Relaxed structures from a DFT study of HNEtMe adsorbed on α-quartz SiO2(0001) with 9.7 geminal silanols per nm²

They can include metastable forms and reference structures, such as a clean host or a free molecule. Learned potentials proposed many of the starting structures, and made any amorphous part.

A slab (C3H37NO84Si35), relaxed in r2SCAN+rVV10 with the first 56 atoms held:
160
Lattice="12.8783 0 0 -6.4392 11.153 0 0 0 30" pbc="T T F"
O 4.898 0.035 5
H 0.004 0.703 5.009
O 0.299 1.628 5
H 8.283 2.296 5.009
O 8.578 3.221 5
H 3.683 3.89 5.009
O 3.978 4.815 5
H -0.916 5.483 5.009
O -0.621 6.408 5
H 7.363 7.076 5.009
O 7.658 8.001 5
H 2.764 8.669 5.009
O 3.058 9.595 5
H -1.836 10.263 5.009
H 6.634 0.006 5.192
H 2.035 1.599 5.192
H 10.314 3.192 5.192
H 5.714 4.786 5.192
H 1.115 6.379 5.192
H -3.485 7.972 5.192
H 4.794 9.565 5.192
O 7.541 0.274 5.441
O 2.942 1.867 5.441
O -1.658 3.46 5.441
O 6.621 5.053 5.441
O 2.022 6.647 5.441
O -2.578 8.24 5.441
O 5.701 9.833 5.441
Si 4.106 0.968 6.098
Si -0.493 2.562 6.098
Si 7.786 4.155 6.098
Si 3.187 5.748 6.098
Si -1.413 7.341 6.098
Si 6.866 8.935 6.098
Si 2.267 10.528 6.098
O 9.677 0.513 6.697
O 5.077 2.107 6.697
O 0.478 3.7 6.697
O 8.757 5.293 6.697
O 4.157 6.887 6.697
O -0.442 8.48 6.697
O -5.042 10.073 6.697
O -0.869 1.538 7.291
O 7.41 3.131 7.291
O 2.81 4.724 7.291
O -1.789 6.317 7.291
O 6.49 7.911 7.291
O 1.891 9.504 7.291
O -2.709 11.097 7.291
Si 10.744 0.739 7.89
Si 6.144 2.333 7.89
Si 1.545 3.926 7.89
Si -3.054 5.519 7.89
Si 5.224 7.113 7.89
Si 0.625 8.706 7.89
Si -3.974 10.299 7.89
O 4.822 10.47 8.443
O 6.598 0.913 8.501
O 2.023 2.519 8.514
O 10.289 4.093 8.478
O 5.692 5.693 8.486
O 1.087 7.285 8.486
O -3.494 8.886 8.497
O 10.071 1.563 9.1
O 5.461 3.167 9.093
O 0.853 4.772 9.09
O 9.165 6.361 9.103
O 4.526 7.942 9.081
O -0.055 9.539 9.097
O -4.656 11.14 9.089
Si 4.49 9.447 9.645
Si 1.75 1.472 9.717
Si 10.023 3.063 9.693
Si 5.419 4.659 9.695
Si 0.821 6.263 9.708
Si -3.755 7.855 9.714
Si -0.114 11.028 9.712
O 3.018 9.718 10.232
O 4.87 0.056 10.391
O 0.292 1.678 10.385
O 8.563 3.257 10.356
O 3.97 4.856 10.38
O -0.605 6.5 10.433
O 7.658 8.061 10.373
O 7.454 0.118 10.845
O -1.713 3.312 10.81
O 6.565 4.896 10.809
O 1.983 6.501 10.806
O -2.624 8.1 10.847
O 5.59 9.648 10.808
O 2.883 1.679 10.855
Si 2.357 10.588 11.42
Si 4.165 0.965 11.53
Si -0.42 2.626 11.484
Si 7.856 4.196 11.466
Si 3.269 5.813 11.479
Si -1.317 7.447 11.543
Si 6.904 8.992 11.457
O 9.857 0.545 11.925
O -4.959 10.144 11.943
O 0.656 3.715 11.991
O 8.94 5.285 11.957
O 4.35 6.897 11.978
O 5.241 2.035 12.066
O -0.274 8.529 12.104
O 2.032 9.654 12.681
O 3.674 0.107 12.818
O -0.895 1.815 12.8
O 7.402 3.375 12.776
O 2.807 5.005 12.802
O -1.822 6.596 12.833
O 6.492 8.167 12.788
Si 10.721 0.903 13.248
Si 6.194 2.436 13.319
Si 1.559 4.097 13.283
Si -3.065 5.66 13.265
Si 5.247 7.256 13.278
Si 0.722 8.944 13.344
Si -4.104 10.479 13.27
O 2.293 2.866 14.03
O -2.331 4.425 14.014
O 5.996 6.006 13.989
H -3.964 8.261 14.04
O 5.018 10.81 13.979
O 6.955 1.242 14.073
H 0.992 6.764 14.146
O 1.401 7.645 14.071
O -3.659 9.188 14.133
H 4.616 9.935 14.146
H 0.502 0.136 14.246
H 6.685 0.248 14.174
O 1.456 0.336 14.217
H 8.817 1.595 14.231
O 9.778 1.794 14.241
H 1.874 1.987 14.159
H 10.146 3.542 14.156
H -0.342 4.797 14.229
H 5.601 5.125 14.156
H 7.886 6.293 14.23
H 4.314 3.196 14.274
O 5.27 3.373 14.307
O 0.61 4.997 14.272
O 8.834 6.532 14.252
H 3.36 7.955 14.263
O 4.319 8.136 14.296
O 0.017 9.953 14.346
H -0.885 9.568 15.293
H -1.313 7.212 15.606
H -2.534 9.217 15.569
H 5.016 0.771 15.902
N -1.642 9.223 16.08
H 3.32 0.364 16.23
C -1.29 7.854 16.486
C 4.323 0.408 16.662
H -0.282 7.851 16.897
H -1.996 7.476 17.225
C -1.685 10.205 17.184
H 4.305 1.134 17.474
H -0.682 10.248 17.614
H -2.368 9.836 17.955

A slab (C3H37NO84Si35), relaxed in r2SCAN+rVV10 with the first 56 atoms held:
160
Lattice="12.8783 0 0 -6.4392 11.153 0 0 0 30" pbc="T T F"
O 4.898 0.035 5
H 0.004 0.703 5.009
O 0.299 1.628 5
H 8.283 2.296 5.009
O 8.578 3.221 5
H 3.683 3.89 5.009
O 3.978 4.815 5
H -0.916 5.483 5.009
O -0.621 6.408 5
H 7.363 7.076 5.009
O 7.658 8.001 5
H 2.764 8.669 5.009
O 3.058 9.595 5
H -1.836 10.263 5.009
H 6.634 0.006 5.192
H 2.035 1.599 5.192
H 10.314 3.192 5.192
H 5.714 4.786 5.192
H 1.115 6.379 5.192
H -3.485 7.972 5.192
H 4.794 9.565 5.192
O 7.541 0.274 5.441
O 2.942 1.867 5.441
O -1.658 3.46 5.441
O 6.621 5.053 5.441
O 2.022 6.647 5.441
O -2.578 8.24 5.441
O 5.701 9.833 5.441
Si 4.106 0.968 6.098
Si -0.493 2.562 6.098
Si 7.786 4.155 6.098
Si 3.187 5.748 6.098
Si -1.413 7.341 6.098
Si 6.866 8.935 6.098
Si 2.267 10.528 6.098
O 9.677 0.513 6.697
O 5.077 2.107 6.697
O 0.478 3.7 6.697
O 8.757 5.293 6.697
O 4.157 6.887 6.697
O -0.442 8.48 6.697
O -5.042 10.073 6.697
O -0.869 1.538 7.291
O 7.41 3.131 7.291
O 2.81 4.724 7.291
O -1.789 6.317 7.291
O 6.49 7.911 7.291
O 1.891 9.504 7.291
O -2.709 11.097 7.291
Si 10.744 0.739 7.89
Si 6.144 2.333 7.89
Si 1.545 3.926 7.89
Si -3.054 5.519 7.89
Si 5.224 7.113 7.89
Si 0.625 8.706 7.89
Si -3.974 10.299 7.89
O 10.341 4.096 8.442
O 6.609 0.913 8.484
O 2.025 2.513 8.498
O 5.677 5.692 8.501
O 1.104 7.301 8.517
O -3.51 8.873 8.478
O 4.774 10.473 8.485
O 10.045 1.567 9.081
O 5.463 3.165 9.098
O 0.863 4.768 9.089
O 9.15 6.343 9.1
O 4.541 7.946 9.094
O -0.068 9.553 9.089
O -4.634 11.141 9.103
Si 10.006 3.073 9.643
Si 1.762 1.481 9.714
Si 5.405 4.655 9.713
Si 0.83 6.252 9.718
Si -3.777 7.842 9.693
Si 4.5 9.439 9.695
Si -0.099 11.045 9.707
O 8.535 3.344 10.229
O 4.915 0.135 10.429
O 0.294 1.685 10.369
O 3.95 4.834 10.393
O -0.628 6.458 10.386
O 7.641 8.036 10.355
O 3.05 9.637 10.378
O 7.501 0.126 10.808
O -1.772 3.274 10.807
O 6.534 4.898 10.846
O -2.634 8.091 10.81
O 5.645 9.677 10.809
O 2.89 1.727 10.85
O 1.962 6.456 10.858
Si 7.875 4.211 11.421
Si 4.2 1.075 11.544
Si -0.459 2.616 11.454
Si 3.244 5.741 11.532
Si -1.343 7.405 11.485
Si 6.936 8.976 11.466
Si 2.348 10.591 11.478
O 0.559 3.768 11.937
O 8.936 5.32 11.927
O 9.867 0.523 11.979
O -0.267 8.496 11.992
O -4.857 10.063 11.958
O 5.236 2.162 12.11
O 4.32 6.809 12.073
O 7.549 3.275 12.678
O 3.701 0.214 12.827
O -0.87 1.794 12.786
O 2.751 4.883 12.82
O -1.816 6.592 12.8
O 6.48 8.155 12.776
O 1.889 9.779 12.799
Si -3.079 5.681 13.248
Si 10.764 0.883 13.278
Si 6.237 2.57 13.348
Si 1.409 4.099 13.266
Si 5.276 7.215 13.322
Si 0.638 8.875 13.282
Si -3.982 10.438 13.266
O -2.341 4.436 13.981
O 1.371 7.64 14.025
O -3.256 9.203 14.019
O 5.077 10.787 13.988
H 6.513 0.385 14.136
O 6.919 1.268 14.067
H 1.577 1.878 14.052
O 1.855 2.815 14.137
H 10.136 3.561 14.149
O 6.039 6.028 14.082
O 1.475 0.164 14.246
H 5.783 5.027 14.174
O 0.537 5.112 14.216
H 7.895 6.374 14.23
O 8.856 6.57 14.242
H 0.949 6.762 14.15
H 3.388 7.991 14.249
H -3.657 8.319 14.158
H -1.255 9.589 14.241
H 4.682 9.906 14.158
H -5.913 11.079 14.218
H 8.877 1.582 14.264
O 9.836 1.762 14.296
O 5.551 3.589 14.349
H -0.417 4.912 14.254
O 4.346 8.15 14.31
O -0.301 9.777 14.275
H 4.581 3.428 15.302
H 2.93 3.096 15.587
H 3.291 5.42 15.648
H 4.98 1.009 15.884
N 3.762 3.429 16.093
H 3.256 0.756 16.217
C 3.562 4.824 16.518
C 4.205 1.08 16.649
H 4.495 5.208 16.926
C 4.11 2.494 17.184
H 2.771 4.89 17.265
H 4.463 0.39 17.452
H 5.063 2.826 17.601
H 3.352 2.575 17.968

A slab (C3H37NO84Si35), relaxed in r2SCAN+rVV10 with the first 56 atoms held:
160
Lattice="12.8783 0 0 -6.4392 11.153 0 0 0 30" pbc="T T F"
O 4.898 0.035 5
H 0.004 0.703 5.009
O 0.299 1.628 5
H 8.283 2.296 5.009
O 8.578 3.221 5
H 3.683 3.89 5.009
O 3.978 4.815 5
H -0.916 5.483 5.009
O -0.621 6.408 5
H 7.363 7.076 5.009
O 7.658 8.001 5
H 2.764 8.669 5.009
O 3.058 9.595 5
H -1.836 10.263 5.009
H 6.634 0.006 5.192
H 2.035 1.599 5.192
H 10.314 3.192 5.192
H 5.714 4.786 5.192
H 1.115 6.379 5.192
H -3.485 7.972 5.192
H 4.794 9.565 5.192
O 7.541 0.274 5.441
O 2.942 1.867 5.441
O -1.658 3.46 5.441
O 6.621 5.053 5.441
O 2.022 6.647 5.441
O -2.578 8.24 5.441
O 5.701 9.833 5.441
Si 4.106 0.968 6.098
Si -0.493 2.562 6.098
Si 7.786 4.155 6.098
Si 3.187 5.748 6.098
Si -1.413 7.341 6.098
Si 6.866 8.935 6.098
Si 2.267 10.528 6.098
O 9.677 0.513 6.697
O 5.077 2.107 6.697
O 0.478 3.7 6.697
O 8.757 5.293 6.697
O 4.157 6.887 6.697
O -0.442 8.48 6.697
O -5.042 10.073 6.697
O -0.869 1.538 7.291
O 7.41 3.131 7.291
O 2.81 4.724 7.291
O -1.789 6.317 7.291
O 6.49 7.911 7.291
O 1.891 9.504 7.291
O -2.709 11.097 7.291
Si 10.744 0.739 7.89
Si 6.144 2.333 7.89
Si 1.545 3.926 7.89
Si -3.054 5.519 7.89
Si 5.224 7.113 7.89
Si 0.625 8.706 7.89
Si -3.974 10.299 7.89
O 10.341 4.097 8.444
O 6.607 0.912 8.485
O 2.026 2.513 8.497
O 5.678 5.691 8.497
O 1.104 7.3 8.515
O -3.509 8.873 8.479
O 4.774 10.473 8.489
O 10.045 1.568 9.08
O 5.464 3.165 9.098
O 0.863 4.767 9.089
O 9.151 6.343 9.1
O 4.542 7.946 9.094
O -0.067 9.552 9.09
O -4.634 11.142 9.103
Si 10.007 3.074 9.645
Si 1.763 1.482 9.714
Si 5.406 4.656 9.71
Si 0.83 6.252 9.717
Si -3.776 7.842 9.693
Si 4.499 9.438 9.697
Si -0.098 11.044 9.708
O 8.536 3.345 10.232
O 4.917 0.131 10.434
O 0.298 1.689 10.372
O 3.95 4.837 10.389
O -0.628 6.46 10.385
O 7.642 8.035 10.354
O 3.049 9.633 10.38
O 7.504 0.128 10.805
O 2.894 1.728 10.847
O -1.771 3.274 10.809
O 6.535 4.902 10.841
O -2.634 8.092 10.811
O 5.644 9.673 10.813
O 1.963 6.459 10.856
Si 7.876 4.219 11.418
Si 4.202 1.077 11.544
Si -0.456 2.619 11.457
Si 3.246 5.744 11.529
Si -1.341 7.407 11.485
Si 6.936 8.971 11.468
Si 2.349 10.591 11.479
O 0.557 3.773 11.943
O 8.939 5.327 11.922
O 9.873 0.52 11.977
O -0.267 8.498 11.992
O -4.858 10.06 11.958
O 5.24 2.164 12.107
O 4.322 6.813 12.068
O 7.548 3.291 12.681
O 3.697 0.223 12.831
O -0.865 1.793 12.788
O 2.756 4.884 12.815
O -1.812 6.593 12.801
O 6.485 8.147 12.778
O 1.886 9.784 12.802
Si -3.076 5.682 13.246
Si 10.768 0.88 13.277
Si 6.243 2.57 13.344
Si 1.417 4.104 13.268
Si 5.275 7.21 13.321
Si 0.638 8.875 13.283
Si -3.984 10.437 13.265
O 6.938 1.26 14.041
H 1.549 1.883 14.03
O -2.342 4.434 13.976
O 1.372 7.643 14.028
O -3.247 9.205 14.015
O 5.081 10.784 13.989
H 6.522 0.384 14.131
O 1.869 2.806 14.118
H 10.133 3.559 14.143
O 6.037 6.015 14.072
H 8.878 1.576 14.25
H 5.76 5.031 14.194
O 0.544 5.11 14.224
H 7.9 6.372 14.233
O 8.861 6.572 14.241
H 0.955 6.764 14.16
H -3.648 8.321 14.157
H -1.261 9.577 14.229
H 4.686 9.902 14.154
H -5.912 11.067 14.229
O 1.475 0.155 14.253
O 9.837 1.758 14.293
H -0.41 4.911 14.256
H 3.397 7.978 14.274
O 4.354 8.154 14.306
O -0.309 9.774 14.277
O 5.546 3.558 14.371
H 4.657 3.141 15.326
H 4.238 0.817 15.49
H 3.012 2.768 15.503
N 3.873 2.768 16.068
C 4.201 1.367 16.433
H 6.316 1.749 16.6
H 3.384 4.66 16.802
H 3.376 0.956 17.021
C 5.524 1.256 17.163
C 3.736 3.706 17.191
H 5.791 0.203 17.262
H 4.703 3.857 17.663
H 3.022 3.328 17.924
H 5.476 1.684 18.165

A slab (C3H37NO84Si35), relaxed in r2SCAN+rVV10 with the first 56 atoms held:
160
Lattice="12.8783 0 0 -6.4392 11.153 0 0 0 30" pbc="T T F"
O 4.898 0.035 5
H 0.004 0.703 5.009
O 0.299 1.628 5
H 8.283 2.296 5.009
O 8.578 3.221 5
H 3.683 3.89 5.009
O 3.978 4.815 5
H -0.916 5.483 5.009
O -0.621 6.408 5
H 7.363 7.076 5.009
O 7.658 8.001 5
H 2.764 8.669 5.009
O 3.058 9.595 5
H -1.836 10.263 5.009
H 6.634 0.006 5.192
H 2.035 1.599 5.192
H 10.314 3.192 5.192
H 5.714 4.786 5.192
H 1.115 6.379 5.192
H -3.485 7.972 5.192
H 4.794 9.565 5.192
O 7.541 0.274 5.441
O 2.942 1.867 5.441
O -1.658 3.46 5.441
O 6.621 5.053 5.441
O 2.022 6.647 5.441
O -2.578 8.24 5.441
O 5.701 9.833 5.441
Si 4.106 0.968 6.098
Si -0.493 2.562 6.098
Si 7.786 4.155 6.098
Si 3.187 5.748 6.098
Si -1.413 7.341 6.098
Si 6.866 8.935 6.098
Si 2.267 10.528 6.098
O 9.677 0.513 6.697
O 5.077 2.107 6.697
O 0.478 3.7 6.697
O 8.757 5.293 6.697
O 4.157 6.887 6.697
O -0.442 8.48 6.697
O -5.042 10.073 6.697
O -0.869 1.538 7.291
O 7.41 3.131 7.291
O 2.81 4.724 7.291
O -1.789 6.317 7.291
O 6.49 7.911 7.291
O 1.891 9.504 7.291
O -2.709 11.097 7.291
Si 10.744 0.739 7.89
Si 6.144 2.333 7.89
Si 1.545 3.926 7.89
Si -3.054 5.519 7.89
Si 5.224 7.113 7.89
Si 0.625 8.706 7.89
Si -3.974 10.299 7.89
O 6.61 0.914 8.489
O 2.023 2.51 8.492
O 10.321 4.096 8.46
O 5.693 5.695 8.495
O 1.101 7.294 8.501
O -3.507 8.877 8.485
O 4.773 10.47 8.48
O 10.055 1.567 9.088
O 5.464 3.168 9.095
O 0.866 4.765 9.091
O 9.148 6.346 9.098
O 4.542 7.946 9.095
O -0.062 9.549 9.092
O -4.644 11.14 9.098
Si 1.756 1.48 9.709
Si 10.013 3.069 9.666
Si 5.415 4.659 9.705
Si 0.829 6.253 9.708
Si -3.776 7.843 9.697
Si 4.502 9.44 9.694
Si -0.098 11.041 9.709
O 8.546 3.307 10.285
O 4.909 0.118 10.419
O 0.297 1.694 10.375
O 3.958 4.858 10.374
O -0.63 6.458 10.373
O 7.643 8.039 10.361
O 3.053 9.641 10.379
O 7.496 0.122 10.817
O 2.891 1.72 10.836
O -1.753 3.286 10.816
O 6.544 4.891 10.841
O 1.966 6.48 10.838
O -2.636 8.082 10.818
O 5.649 9.684 10.805
Si 7.868 4.201 11.447
Si 4.188 1.056 11.531
Si -0.437 2.632 11.469
Si 3.254 5.775 11.506
Si -1.339 7.395 11.483
Si 6.942 8.991 11.465
Si 2.348 10.587 11.484
O 9.86 0.524 11.99
O 0.585 3.775 11.959
O 8.935 5.299 11.957
O 4.331 6.856 12.029
O -0.264 8.485 11.991
O -4.85 10.075 11.955
O 5.237 2.147 12.076
O 7.492 3.301 12.727
O 3.711 0.203 12.823
O -0.862 1.797 12.791
O 2.787 4.927 12.8
O -1.797 6.568 12.795
O 6.484 8.181 12.785
O 1.89 9.766 12.801
Si 10.773 0.884 13.279
Si 6.2 2.524 13.334
Si 1.501 4.065 13.267
Si -3.054 5.661 13.263
Si 5.263 7.249 13.296
Si 0.643 8.854 13.282
Si -3.968 10.422 13.27
O 2.087 2.759 13.992
O -2.32 4.418 13.995
O 6.037 6.042 14.032
O 1.38 7.616 14.018
O -3.215 9.175 13.98
O 5.077 10.785 13.989
O 6.866 1.249 14.093
H 1.664 1.884 14.065
H 6.478 0.354 14.153
H 10.155 3.544 14.165
H 5.708 5.108 14.167
H 7.928 6.374 14.234
H 0.981 6.732 14.165
H -3.624 8.303 14.155
H -1.251 9.561 14.24
H 4.671 9.911 14.162
H -5.892 11.044 14.245
O 1.499 0.108 14.285
H 8.892 1.578 14.28
O 9.847 1.767 14.3
O 5.451 3.536 14.334
H -0.338 4.83 14.279
O 0.617 5.019 14.273
O 8.888 6.559 14.26
H 3.379 7.968 14.275
O 4.334 8.157 14.299
O -0.296 9.755 14.278
H 4.932 3.241 15.222
H 3.574 5.311 15.522
H 3.321 1.211 15.856
H 2.335 3.335 16.33
H 4.993 0.903 16.363
N 4.348 2.892 16.542
C 4.08 1.452 16.6
C 3.419 5.173 16.593
C 3.178 3.71 16.91
H 2.559 5.774 16.89
H 4.299 5.56 17.112
H 5.107 3.115 17.179
H 3.717 1.133 17.583
H 2.938 3.57 17.973

A slab (C3H37NO84Si35), relaxed in r2SCAN+rVV10 with the first 56 atoms held:
160
Lattice="12.8783 0 0 -6.4392 11.153 0 0 0 30" pbc="T T F"
O 4.898 0.035 5
H 0.004 0.703 5.009
O 0.299 1.628 5
H 8.283 2.296 5.009
O 8.578 3.221 5
H 3.683 3.89 5.009
O 3.978 4.815 5
H -0.916 5.483 5.009
O -0.621 6.408 5
H 7.363 7.076 5.009
O 7.658 8.001 5
H 2.764 8.669 5.009
O 3.058 9.595 5
H -1.836 10.263 5.009
H 6.634 0.006 5.192
H 2.035 1.599 5.192
H 10.314 3.192 5.192
H 5.714 4.786 5.192
H 1.115 6.379 5.192
H -3.485 7.972 5.192
H 4.794 9.565 5.192
O 7.541 0.274 5.441
O 2.942 1.867 5.441
O -1.658 3.46 5.441
O 6.621 5.053 5.441
O 2.022 6.647 5.441
O -2.578 8.24 5.441
O 5.701 9.833 5.441
Si 4.106 0.968 6.098
Si -0.493 2.562 6.098
Si 7.786 4.155 6.098
Si 3.187 5.748 6.098
Si -1.413 7.341 6.098
Si 6.866 8.935 6.098
Si 2.267 10.528 6.098
O 9.677 0.513 6.697
O 5.077 2.107 6.697
O 0.478 3.7 6.697
O 8.757 5.293 6.697
O 4.157 6.887 6.697
O -0.442 8.48 6.697
O -5.042 10.073 6.697
O -0.869 1.538 7.291
O 7.41 3.131 7.291
O 2.81 4.724 7.291
O -1.789 6.317 7.291
O 6.49 7.911 7.291
O 1.891 9.504 7.291
O -2.709 11.097 7.291
Si 10.744 0.739 7.89
Si 6.144 2.333 7.89
Si 1.545 3.926 7.89
Si -3.054 5.519 7.89
Si 5.224 7.113 7.89
Si 0.625 8.706 7.89
Si -3.974 10.299 7.89
O 10.34 4.096 8.443
O 6.606 0.911 8.483
O 2.025 2.513 8.497
O 5.678 5.692 8.499
O 1.103 7.299 8.514
O -3.51 8.873 8.478
O 4.773 10.473 8.486
O 10.047 1.568 9.082
O 5.464 3.165 9.098
O 0.863 4.767 9.09
O 9.151 6.343 9.101
O 4.541 7.946 9.094
O -0.066 9.552 9.09
O -4.634 11.142 9.103
Si 10.01 3.074 9.646
Si 1.765 1.482 9.714
Si 5.407 4.656 9.711
Si 0.831 6.252 9.717
Si -3.776 7.842 9.693
Si 4.499 9.438 9.696
Si -0.098 11.044 9.707
O 8.54 3.343 10.237
O 4.916 0.128 10.432
O 0.3 1.688 10.375
O 3.952 4.837 10.392
O -0.626 6.46 10.387
O 7.642 8.034 10.355
O 3.05 9.637 10.381
O 7.504 0.131 10.803
O 2.897 1.728 10.847
O -1.765 3.277 10.807
O 6.537 4.9 10.842
O -2.633 8.093 10.81
O 5.646 9.675 10.81
O 1.965 6.46 10.854
Si 7.877 4.218 11.421
Si 4.204 1.074 11.542
Si -0.453 2.621 11.459
Si 3.247 5.746 11.53
Si -1.34 7.409 11.485
Si 6.936 8.973 11.466
Si 2.349 10.596 11.478
O 0.563 3.771 11.946
O 8.938 5.328 11.925
O 9.871 0.527 11.977
O -0.266 8.5 11.992
O -4.855 10.061 11.954
O 5.246 2.156 12.105
O 4.323 6.817 12.067
O 7.548 3.29 12.685
O 3.697 0.221 12.83
O -0.868 1.798 12.789
O 2.756 4.89 12.818
O -1.815 6.599 12.802
O 6.483 8.154 12.778
O 1.885 9.791 12.801
Si -3.078 5.687 13.248
Si 10.765 0.887 13.278
Si 6.24 2.572 13.346
Si 1.416 4.112 13.274
Si 5.272 7.219 13.321
Si 0.637 8.882 13.283
Si -3.987 10.441 13.263
H 1.563 1.897 14.045
O -2.345 4.441 13.982
O 1.373 7.652 14.029
O -3.258 9.212 14.026
O 5.078 10.791 13.989
O 6.927 1.274 14.067
O 1.86 2.826 14.145
H 10.132 3.566 14.147
O 6.033 6.027 14.078
O 1.469 0.166 14.241
H 6.515 0.395 14.15
H 5.756 5.042 14.187
O 0.54 5.127 14.216
H 7.896 6.379 14.232
O 8.857 6.58 14.24
H 0.956 6.772 14.161
H -3.656 8.326 14.159
H -1.263 9.585 14.229
H 4.684 9.908 14.154
H -5.919 11.082 14.213
H 8.876 1.583 14.262
O 9.836 1.765 14.295
H -0.414 4.926 14.252
H 3.392 7.987 14.27
O 4.348 8.164 14.302
O -0.31 9.782 14.274
O 5.53 3.575 14.35
H 4.653 3.186 15.295
H 4.186 0.914 15.408
H 2.988 2.911 15.593
N 3.888 2.843 16.086
C 4.157 1.415 16.378
H 2.121 0.879 16.849
H 5.162 1.356 16.804
H 3.819 4.774 16.877
C 3.937 3.753 17.238
C 3.12 0.774 17.277
H -3.112 10.86 17.366
H 4.909 3.661 17.72
H 3.149 3.532 17.957
H 3.126 1.2 18.28

A slab (C3H37NO84Si35), relaxed in r2SCAN+rVV10 with the first 56 atoms held:
160
Lattice="12.8783 0 0 -6.4392 11.153 0 0 0 30" pbc="T T F"
O 4.898 0.035 5
H 0.004 0.703 5.009
O 0.299 1.628 5
H 8.283 2.296 5.009
O 8.578 3.221 5
H 3.683 3.89 5.009
O 3.978 4.815 5
H -0.916 5.483 5.009
O -0.621 6.408 5
H 7.363 7.076 5.009
O 7.658 8.001 5
H 2.764 8.669 5.009
O 3.058 9.595 5
H -1.836 10.263 5.009
H 6.634 0.006 5.192
H 2.035 1.599 5.192
H 10.314 3.192 5.192
H 5.714 4.786 5.192
H 1.115 6.379 5.192
H -3.485 7.972 5.192
H 4.794 9.565 5.192
O 7.541 0.274 5.441
O 2.942 1.867 5.441
O -1.658 3.46 5.441
O 6.621 5.053 5.441
O 2.022 6.647 5.441
O -2.578 8.24 5.441
O 5.701 9.833 5.441
Si 4.106 0.968 6.098
Si -0.493 2.562 6.098
Si 7.786 4.155 6.098
Si 3.187 5.748 6.098
Si -1.413 7.341 6.098
Si 6.866 8.935 6.098
Si 2.267 10.528 6.098
O 9.677 0.513 6.697
O 5.077 2.107 6.697
O 0.478 3.7 6.697
O 8.757 5.293 6.697
O 4.157 6.887 6.697
O -0.442 8.48 6.697
O -5.042 10.073 6.697
O -0.869 1.538 7.291
O 7.41 3.131 7.291
O 2.81 4.724 7.291
O -1.789 6.317 7.291
O 6.49 7.911 7.291
O 1.891 9.504 7.291
O -2.709 11.097 7.291
Si 10.744 0.739 7.89
Si 6.144 2.333 7.89
Si 1.545 3.926 7.89
Si -3.054 5.519 7.89
Si 5.224 7.113 7.89
Si 0.625 8.706 7.89
Si -3.974 10.299 7.89
O 6.612 0.911 8.481
O 2.011 2.507 8.49
O 10.303 4.103 8.491
O 5.721 5.69 8.459
O 1.094 7.288 8.494
O -3.498 8.887 8.5
O 4.773 10.47 8.485
O 10.073 1.58 9.098
O 5.455 3.161 9.088
O 0.865 4.761 9.095
O 9.145 6.357 9.092
O 4.547 7.94 9.098
O -0.056 9.539 9.095
O -4.661 11.142 9.092
Si 1.741 1.481 9.709
Si 10.035 3.074 9.708
Si 5.413 4.663 9.665
Si 0.815 6.252 9.705
Si -3.77 7.846 9.707
Si 4.502 9.436 9.697
Si -0.098 11.033 9.694
O 3.945 4.902 10.284
O 4.892 0.08 10.378
O 0.309 1.71 10.419
O 8.576 3.289 10.374
O -0.642 6.452 10.372
O 7.648 8.052 10.371
O 3.043 9.633 10.362
O 7.488 0.123 10.807
O 2.896 1.713 10.818
O -1.708 3.313 10.835
O 6.525 4.88 10.815
O 1.944 6.485 10.841
O -2.634 8.073 10.837
O 5.642 9.674 10.819
Si 3.268 5.795 11.446
Si 4.187 1.025 11.484
Si -0.412 2.649 11.531
Si 7.841 4.226 11.468
Si -1.345 7.368 11.505
Si 6.94 8.987 11.482
Si 2.342 10.583 11.467
O 9.867 0.515 11.958
O 5.261 2.116 11.989
O 8.86 5.372 11.958
O 4.336 6.893 11.956
O -0.268 8.448 12.029
O -4.863 10.076 11.99
O 0.639 3.739 12.075
O 2.894 4.894 12.726
O 3.731 0.203 12.8
O -0.889 1.797 12.823
O 7.417 3.389 12.789
O -1.812 6.519 12.798
O 6.484 8.159 12.794
O 1.885 9.771 12.785
Si 10.751 0.861 13.271
Si 6.174 2.476 13.277
Si 1.605 4.113 13.332
Si -3.097 5.656 13.265
Si 5.226 7.253 13.262
Si 0.664 8.838 13.296
Si -3.955 10.443 13.281
O 6.918 1.223 13.987
O -2.507 4.346 13.978
O 5.959 6.009 13.994
O 1.438 7.629 14.03
O -3.218 9.204 14.015
O 5.067 10.768 13.98
H 1.885 1.942 14.147
O 2.276 2.836 14.084
H 9.943 3.474 14.063
H 6.512 0.35 14.162
H 8.827 1.482 14.247
H 5.555 5.135 14.163
H 1.109 6.698 14.171
H 3.331 7.967 14.234
H -3.617 8.321 14.164
H 4.659 9.895 14.155
H -5.849 11.15 14.239
O 1.545 0.19 14.278
O 9.779 1.698 14.289
H 4.293 3.168 14.277
O 5.248 3.357 14.3
O 0.856 5.118 14.339
H 7.945 6.418 14.283
O 8.9 6.605 14.278
O 4.292 8.152 14.26
H -1.219 9.555 14.278
O -0.264 9.745 14.301
H 0.352 4.805 15.232
H -1.012 6.852 15.53
H -1.229 2.746 15.841
H -2.233 4.861 16.314
H 0.442 2.449 16.355
N -0.22 4.432 16.546
C -0.476 2.988 16.59
C -1.167 6.705 16.601
C -1.4 5.238 16.907
H -2.032 7.298 16.9
H -0.291 7.094 17.125
H 0.534 4.657 17.189
H -0.841 2.66 17.57
H -1.651 5.09 17.966
